Relaxed surfaces of PtSiS3 (C2/m)

Miller indices refer to the conventional cell with roughly a = 14.3 Å, b = 3.5 Å, c = 9.1 Å, beta = 107.0°. A slab's termination, or an adsorbate's site, needn't be the most stable one. Unless it was free, the lattice is the bulk crystal's, which may come from another functional.

A (20-1) slab (4 Pt, 12 S and 4 Si atoms), relaxed in r2SCAN+rVV10:
20
Lattice="3.4333 0 0 1.7167 9.5162 0 0 0 25.2346" pbc="T T F"
S 3.433 5.418 7.099
Pt 1.717 6.797 7.833
S 1.717 2.551 8.036
S 3.433 8.304 8.219
Si 3.433 3.783 8.482
Si 3.433 8.687 10.328
S 3.433 4.151 10.598
S 3.433 0.41 10.755
Pt 1.717 5.66 11.004
S 3.433 7.054 11.721
S 1.717 2.462 13.514
Pt 3.433 3.856 14.23
S 1.717 9.107 14.48
S 1.717 5.365 14.637
Si 1.717 0.829 14.906
Si 1.717 5.733 16.753
S 1.717 1.212 17.015
S 3.433 6.965 17.199
Pt 3.433 2.719 17.402
S 1.717 4.099 18.135

A (40-1) slab (6 Pt, 18 S and 6 Si atoms), relaxed in r2SCAN+rVV10:
30
Lattice="3.4333 0 0 1.7167 17.3006 0 0 0 25.0072" pbc="T T F"
S 3.435 3.146 7.11
S 3.435 6.243 7.11
Pt 1.718 4.696 7.294
S 1.718 8.65 8.913
S 1.718 0.786 8.985
Si 3.434 2.097 8.976
Si 3.435 7.339 8.95
S 3.433 14.491 10.517
Pt 1.718 4.74 10.662
S 3.435 3.184 10.829
S 3.435 6.298 10.828
S 3.433 11.402 10.787
Pt 1.716 12.957 10.831
S 1.717 16.995 12.216
Si 3.433 15.687 12.295
Si 3.433 10.457 12.713
S 1.716 9.149 12.791
S 1.715 2.545 14.179
S 1.715 5.659 14.179
Pt 1.717 13.187 14.176
S 3.434 14.742 14.221
Pt 3.432 4.103 14.345
S 3.434 11.653 14.49
Si 1.715 6.746 16.031
S 3.432 8.057 16.022
S 3.432 0.193 16.094
Si 1.715 1.504 16.057
Pt 3.432 4.147 17.713
S 1.715 2.6 17.897
S 1.715 5.697 17.897

A (100) slab (4 Pt, 12 S and 4 Si atoms), relaxed in r2SCAN+rVV10:
20
Lattice="3.4333 0 0 0 9.1594 0 0 0 25.4637" pbc="T T F"
S 0 2.845 7.076
S 1.717 5.79 7.704
Pt 1.717 1.51 7.883
Si 0 4.615 8.287
S 0 0.023 8.356
S 0 4.454 10.427
Si 0 9.014 10.491
Pt 1.717 2.966 10.92
S 1.717 7.834 11.06
S 0 1.62 11.716
S 1.717 5.196 13.748
S 0 8.141 14.404
Pt 0 3.85 14.544
S 1.717 2.362 15.037
Si 1.717 6.961 14.972
S 1.717 6.793 17.108
Si 1.717 2.201 17.177
Pt 0 5.306 17.581
S 0 1.025 17.759
S 1.717 3.971 18.388

A (10-1) slab (6 Pt, 18 S and 6 Si atoms), relaxed in r2SCAN+rVV10:
30
Lattice="3.4333 0 0 0 14.0146 0 0 0 28.6449" pbc="T T F"
S 0 9.787 7.13
S 1.717 12.788 7.538
Si 1.717 10.711 8.06
Pt 0 13.704 8.806
S 1.717 0.875 9.816
S 1.717 10.12 10.122
Pt 0 11.294 11.154
S 1.717 4.455 11.32
Si 1.717 0.293 11.88
S 0 7.413 11.93
Si 0 5.306 12.319
S 1.717 12.229 12.412
S 0 1.218 12.809
Pt 1.717 8.285 13.231
S 0 4.593 14.341
S 0 9.422 14.304
Pt 1.717 5.729 15.414
S 0 12.796 15.836
S 1.717 1.785 16.232
Si 0 8.709 16.326
S 0 6.602 16.715
Si 1.717 13.722 16.765
S 1.717 9.559 17.325
Pt 0 2.721 17.491
S 1.717 3.894 18.523
S 1.717 13.139 18.829
Pt 0 0.31 19.839
Si 1.717 3.303 20.585
S 1.717 1.227 21.107
S 0 4.228 21.515

A (401) slab (8 Pt, 24 S and 8 Si atoms), relaxed in r2SCAN+rVV10:
40
Lattice="3.4333 0 0 -1.7167 21.7035 0 0 0 27.9255" pbc="T T F"
S 0 6.698 6.785
S 1.717 3.714 7.247
Si 1.717 5.8 7.741
Pt 0 2.762 8.484
S 1.717 1.546 9.464
S 1.717 6.423 9.791
S 1.717 19.752 10.26
Pt 0 5.216 10.79
S 0 16.793 10.831
Si 0 18.896 11.255
Si 1.717 2.165 11.516
S 1.717 11.463 11.788
S 1.717 4.252 12.016
Pt 1.717 15.881 12.096
S 0 8.5 12.347
S 0 1.27 12.473
Si 0 10.602 12.779
S 0 14.694 13.113
S 0 19.58 13.289
Pt 1.717 7.567 13.602
Pt 1.717 18.4 14.323
S 0 6.386 14.636
S 0 11.273 14.813
Si 0 15.364 15.147
S 1.717 2.993 15.453
S 0 17.467 15.578
Pt 1.717 10.086 15.829
S 0 0.011 15.909
S 1.717 14.504 16.138
Si 0 2.099 16.41
Si 0 7.071 16.671
S 0 9.174 17.094
Pt 0 20.751 17.136
S 1.717 6.215 17.666
S 1.717 19.543 18.134
S 0 2.717 18.461
Pt 1.717 1.502 19.442
Si 1.717 20.166 20.184
S 0 0.549 20.679
S 0 19.269 21.141

A (20-3) slab (8 Pt, 24 S and 8 Si atoms), relaxed in r2SCAN+rVV10:
40
Lattice="3.4333 0 0 1.7167 20.0362 0 0 0 30.1004" pbc="T T F"
S 3.433 11.099 7.134
Si 1.717 11.806 8.238
S 1.717 13.946 8.168
Pt 3.433 14.576 9.6
S 1.717 5.016 10.034
S 1.717 10.79 10.128
S 1.717 15.521 10.837
Si 3.433 5.618 11.199
S 3.433 7.758 11.299
Pt 3.433 11.717 11.384
Si 1.717 14.513 12.731
Pt 1.717 8.317 12.762
S 1.717 12.368 12.81
S 3.433 4.455 13
S 1.717 18.74 13.067
S 3.433 15.222 13.834
S 3.433 9.182 14.062
Si 3.433 19.342 14.234
S 1.717 1.447 14.334
Pt 1.717 5.318 14.305
Pt 3.433 2.01 15.795
S 3.433 5.88 15.767
Si 3.433 8.022 15.867
S 3.433 18.182 16.038
S 3.433 12.141 16.267
S 1.717 8.623 17.034
S 1.717 2.872 17.101
S 1.717 14.996 17.29
Pt 1.717 19.047 17.338
Si 1.717 12.851 17.37
Pt 3.433 15.646 18.716
S 3.433 19.605 18.802
Si 1.717 1.709 18.902
S 1.717 11.842 19.264
S 1.717 16.574 19.973
S 3.433 2.312 20.067
Pt 3.433 12.788 20.501
S 1.717 13.417 21.933
Si 1.717 15.558 21.862
S 3.433 16.265 22.967

A (201) slab (6 Pt, 18 S and 6 Si atoms), relaxed in r2SCAN+rVV10:
30
Lattice="3.4333 0 0 -1.7167 13.2824 0 0 0 29.785" pbc="T T F"
S 0 6.297 7.17
S 1.717 3.399 8.018
Si 1.717 5.532 8.236
Pt 0 2.612 9.367
S 1.717 6.414 10.188
S 1.717 1.53 10.493
Pt 0 5.342 11.332
S 1.717 11.513 11.619
Si 1.717 2.41 12.447
S 0 8.67 12.594
S 1.717 4.544 12.671
Si 0 10.811 12.728
S 0 1.654 13.516
Pt 1.717 7.916 13.961
S 0 11.759 14.651
S 0 6.873 15.133
Pt 1.717 10.717 15.824
S 1.717 3.696 16.269
S 0 0.806 17.114
Si 0 7.821 17.057
S 0 9.962 17.191
Si 0 2.94 17.338
S 1.717 7.119 18.166
Pt 1.717 0.008 18.453
S 0 3.82 19.292
S 1.717 12.218 19.597
Pt 1.717 2.738 20.418
Si 1.717 13.1 21.549
S 0 1.951 21.767
S 0 12.336 22.615

A (001) slab (4 Pt, 12 S and 4 Si atoms), relaxed in r2SCAN+rVV10:
20
Lattice="3.4333 0 0 -1.7167 7.0423 0 0 0 30.6952" pbc="T T F"
S 0 1.367 7.085
Si 1.717 1.462 8.393
S 1.717 3.388 9.333
S 0 6.715 9.577
Pt 0 3.288 10.897
Pt 1.717 6.951 11.122
S 1.717 3.526 12.438
S 0 6.854 12.686
Si 1.717 1.739 13.627
S 0 1.843 14.933
S 1.717 5.199 15.762
Si 0 5.303 17.068
S 1.717 0.188 18.009
S 0 3.516 18.257
Pt 0 0.091 19.573
Pt 1.717 3.754 19.798
S 1.717 0.327 21.118
S 0 3.654 21.362
Si 0 5.58 22.302
S 1.717 5.675 23.61

A (101) slab (8 Pt, 24 S and 8 Si atoms), relaxed in r2SCAN+rVV10:
40
Lattice="3.4333 0 0 0 19.1869 0 0 0 31.0421" pbc="T T F"
S 0 4.929 7.172
Si 1.717 4.425 8.383
S 1.717 2.299 8.653
Pt 0 1.844 10.148
S 1.717 5.726 10.086
S 1.717 11.058 10.439
Pt 0 4.945 11.445
S 1.717 1.053 11.492
Si 0 10.583 11.662
S 0 8.461 11.973
S 1.717 4.479 12.934
Si 1.717 2.35 13.198
S 0 11.907 13.343
S 0 17.345 13.284
Pt 1.717 8.021 13.473
S 0 1.855 14.409
Si 1.717 16.893 14.515
Pt 1.717 11.143 14.714
S 0 7.256 14.842
S 1.717 14.775 14.832
S 0 10.701 16.21
S 1.717 18.219 16.2
Pt 0 14.332 16.328
Si 0 8.582 16.527
S 1.717 4.433 16.633
Pt 0 17.454 17.569
S 1.717 13.569 17.699
Si 0 3.938 17.845
S 1.717 8.13 17.759
S 0 1.809 18.108
S 1.717 17.015 19.07
Si 1.717 14.893 19.38
S 0 5.235 19.55
Pt 1.717 1.343 19.597
S 0 14.417 20.603
Pt 1.717 4.444 20.894
S 0 0.562 20.957
S 0 3.99 22.389
Si 0 1.863 22.659
S 1.717 1.36 23.87
